Relaxed surfaces of Al2SnMgN4 (I-4)

Miller indices refer to the conventional cell with roughly a = 4.6 Å, c = 9.1 Å. A slab's termination, or an adsorbate's site, needn't be the most stable one. Unless it was free, the lattice is the bulk crystal's, which may come from another functional.

A (102) slab (14 Al, 7 Mg, 28 N and 7 Sn atoms), relaxed in r2SCAN with the first 24 atoms held:
56
Lattice="4.5996 0 0 0 12.9197 0 0 0 24.2247" pbc="T T F"
N 1.153 0.089 10.39
Al 2.3 1.592 10.496
N 1.304 3.203 10.496
Al 2.3 4.822 10.496
Mg 2.3 8.052 10.496
N 0.996 9.668 10.492
Sn 2.3 11.282 10.496
N 1.147 6.33 10.606
N 3.453 4.911 12.004
N 3.296 1.57 12.106
Sn 0 3.185 12.111
Al 0 6.415 12.111
N 3.603 8.026 12.111
Al 0 9.645 12.111
Mg 0 12.875 12.111
N 3.446 11.152 12.22
N 1.153 9.733 13.619
Al 2.3 1.547 13.725
Mg 2.3 4.777 13.725
N 0.996 6.393 13.721
Sn 2.3 8.007 13.725
Al 2.3 11.237 13.725
N 1.304 12.848 13.726
N 1.147 3.054 13.835
N 1.267 3.355 7.156
N 1.361 6.471 7.302
Mg 2.172 11.254 7.305
N 1.007 12.899 7.255
Sn 2.124 1.59 7.41
N 1.155 9.594 7.379
Al 2.144 4.87 7.5
Al 2.1 8.127 7.523
Mg 0.001 3.213 8.835
N 3.468 8.181 8.775
Al 0.021 9.714 8.804
N 3.587 11.305 8.849
N 3.351 4.84 8.886
Sn 4.597 6.487 8.862
Al 0.003 12.888 8.854
N 3.478 1.506 8.978
N 3.455 1.637 15.273
N 3.332 11.208 15.324
Al 0.013 3.107 15.375
N 3.63 4.743 15.377
Al 4.595 6.368 15.355
Sn 0.015 12.83 15.385
N 3.462 7.842 15.451
Mg 4.589 9.589 15.457
Al 2.132 7.998 16.734
Al 2.092 11.143 16.722
Sn 2.125 4.725 16.777
Mg 2.195 1.462 16.923
N 1.051 3.09 16.948
N 1.158 6.464 16.854
N 1.369 9.549 16.966
N 1.208 12.68 17.027

A (110) slab (16 Al, 8 Mg, 32 N and 8 Sn atoms), relaxed in r2SCAN:
64
Lattice="6.5049 0 0 0 9.0715 0 0 0 27.3298" pbc="T T F"
Sn 0.066 4.367 6.876
N 4.862 5.54 7.235
Al 3.213 4.845 7.469
N 3.726 0.24 8.393
Al 5.068 6.777 8.606
Mg 4.803 2.107 8.74
N 3.146 3.366 8.65
N 6.489 7.904 8.742
N 0.061 3.321 8.839
Mg 1.673 6.9 8.76
N 3.556 8.104 8.789
Al 1.625 2.407 9.035
N 4.986 5.708 10.246
Al 6.491 4.546 10.346
Al 3.21 0.134 10.437
N 1.661 1.162 10.361
Sn 3.293 4.568 10.433
Sn 6.469 9.026 10.396
N 1.543 5.673 10.487
N 4.784 1.158 10.588
N 6.391 3.457 11.925
N 3.131 7.982 11.899
Al 1.62 6.826 12.012
Mg 4.877 6.838 12
Mg 1.594 2.306 12.096
Al 4.9 2.304 12.063
N 3.361 3.407 12.142
N 0.111 7.945 12.174
N 1.738 5.693 13.528
N 5 1.173 13.581
Al 0.002 0.017 13.668
Sn 3.26 0.042 13.662
Al 3.25 4.553 13.661
Sn 6.497 4.578 13.668
N 4.757 5.708 13.749
N 1.514 1.158 13.801
N 3.142 3.409 15.156
Mg 1.658 6.842 15.234
N 6.396 7.942 15.188
Al 1.632 2.29 15.317
Mg 4.88 2.302 15.33
Al 4.857 6.839 15.267
N 0.122 3.447 15.431
N 3.366 7.992 15.405
N 4.974 5.693 16.742
N 1.709 1.137 16.843
Sn 6.464 0.032 16.897
Sn 3.288 4.49 16.934
Al 0.042 4.67 16.893
Al 3.266 0.01 16.983
N 1.592 5.698 16.969
N 4.771 1.172 17.084
Al 1.627 6.943 18.295
N 6.202 3.569 18.54
N 3.192 7.857 18.49
Mg 1.579 2.364 18.57
N 3.268 3.369 18.588
Mg 4.955 6.643 18.59
Al 4.689 2.241 18.723
N 0.106 7.901 18.68
N 6.031 4.776 18.937
Al 0.04 0.309 19.861
N 4.895 1.004 20.095
Sn 3.187 8.902 20.454

A (112) slab (8 Al, 4 Mg, 16 N and 4 Sn atoms), relaxed in r2SCAN with the first 16 atoms held:
32
Lattice="5.5813 0 0 0 6.5049 0 0 0 23.0019" pbc="T T F"
N 3.724 3.141 9.81
N 0.932 4.985 9.803
N 3.6 0.111 9.983
N 0.802 1.52 9.984
Al 1.791 0 10.556
Al 4.581 1.626 10.556
Sn 1.791 3.252 10.556
Mg 4.581 4.879 10.556
N 4.618 1.733 12.446
N 1.829 6.394 12.453
N 1.705 3.363 12.626
N 4.489 4.772 12.627
Sn 5.477 0 13.199
Mg 2.686 1.626 13.199
Al 5.477 3.252 13.199
Al 2.686 4.879 13.199
N 2.87 1.759 7.284
N 0.052 6.412 7.337
Mg 0.891 1.703 7.364
N 5.482 3.421 7.518
N 2.69 4.787 7.476
Sn 3.685 0.007 7.822
Al 3.692 3.285 7.871
Al 0.9 4.898 7.891
N 5.475 3.152 15.157
N 2.735 4.964 15.152
N 5.368 0.097 15.446
N 2.582 1.555 15.415
Al 3.534 0.019 15.596
Al 0.776 1.636 15.572
Mg 0.811 4.859 15.705
Sn 3.625 3.307 16.301

A (123) slab (28 Al, 14 Mg, 56 N and 14 Sn atoms), relaxed in r2SCAN with the first 42 atoms held:
112
Lattice="10.2851 0 0 2.057 10.9715 0 0 0 26.2256" pbc="T T F"
Al 9.257 0.299 10.987
Al 10.285 5.785 10.987
N 1.477 4.634 11.316
N 2.505 10.12 11.316
Al 8.228 3.331 11.412
Al 9.257 8.817 11.412
N 9.632 2.07 11.569
N 10.66 7.555 11.569
Sn 6.171 0.878 11.837
Sn 7.2 6.363 11.837
N 8.808 5.056 11.936
N 9.837 10.542 11.936
Mg 5.143 3.91 12.262
Mg 6.171 9.396 12.262
N 6.824 2.722 12.528
N 7.853 8.208 12.528
Al 3.086 1.456 12.688
Al 4.114 6.942 12.688
N 4.562 0.305 13.016
N 5.591 5.791 13.016
Al 2.057 4.488 13.113
Al 3.086 9.974 13.113
N 3.461 3.227 13.27
N 4.489 8.712 13.27
Sn 10.285 2.035 13.538
Sn 11.314 7.52 13.538
N 1.609 0.728 13.637
N 2.637 6.213 13.637
Mg 9.257 5.067 13.963
Mg 10.285 10.553 13.963
N 10.938 3.879 14.229
N 11.967 9.365 14.229
Al 7.2 2.613 14.388
Al 8.228 8.099 14.388
N 8.677 1.462 14.717
N 9.705 6.948 14.717
Al 5.143 0.16 14.814
Al 6.171 5.645 14.814
N 7.575 4.384 14.97
N 8.603 9.869 14.97
Sn 4.114 3.192 15.239
Sn 5.143 8.677 15.239
Mg 4.12 5.87 7.279
N 8.424 10.723 7.627
N 4.883 3.995 7.762
Al 3.166 8.9 7.834
Al 2.144 3.523 7.885
N 4.456 7.689 7.858
N 3.961 3.037 7.982
Sn 9.085 4.059 8.081
N 2.334 5.318 8.129
N 11.705 8.315 8.232
N 3.453 10.657 8.172
Al 10.439 0.961 8.345
Al 11.293 6.543 8.294
Sn 10.041 9.691 8.289
N 0.623 2.722 8.431
Mg 7.083 1.467 8.706
Mg 8.204 7.034 9.039
N 8.898 0.438 9.119
N 9.847 5.854 9.111
Al 7.411 10.173 9.181
Al 6.104 4.437 9.35
N 7.639 3.395 9.54
Al 5.165 7.651 9.561
N 8.696 8.849 9.664
Al 4.162 2.21 9.795
N 6.481 6.277 9.757
N 5.481 0.957 9.915
N 5.832 9.378 10.083
Sn 4.204 10.648 10.13
Sn 3.106 5.271 10.234
N 4.628 3.925 10.379
Mg 0.987 2.773 10.59
Mg 2.012 8.3 10.594
N 2.68 1.578 10.761
N 3.737 7.13 10.796
N 5.707 1.881 15.326
N 6.731 7.367 15.308
Mg 2.07 0.691 15.687
Mg 3.067 6.225 15.69
N 4.728 5.043 15.874
N 5.82 10.484 15.943
Al 1.007 3.798 16.119
Al 1.972 9.283 16.188
N 2.463 2.61 16.358
N 3.457 8.137 16.368
Al 10.279 6.791 16.498
Al 9.268 1.372 16.553
N 0.362 0.068 16.739
N 1.397 5.554 16.685
Sn 9.236 9.957 16.924
N 9.829 3.089 16.986
Sn 8.262 4.396 17.051
N 10.766 8.523 17.149
Mg 7.061 7.33 17.402
N 7.778 0.814 17.453
Mg 6.138 1.924 17.621
N 8.848 6.297 17.594
Al 5.048 4.984 17.809
N 6.512 3.88 17.922
Al 6.261 10.345 17.924
Al 3.23 2.568 18.05
Al 4.24 8.128 18.047
N 7.758 9.177 18.141
N 5.286 6.73 18.237
N 4.327 1.182 18.25
Sn 1.285 0.334 18.64
N 3.519 4.24 18.61
Sn 2.052 5.648 18.705
Mg 9.328 7.898 18.717
N 4.639 9.741 18.666
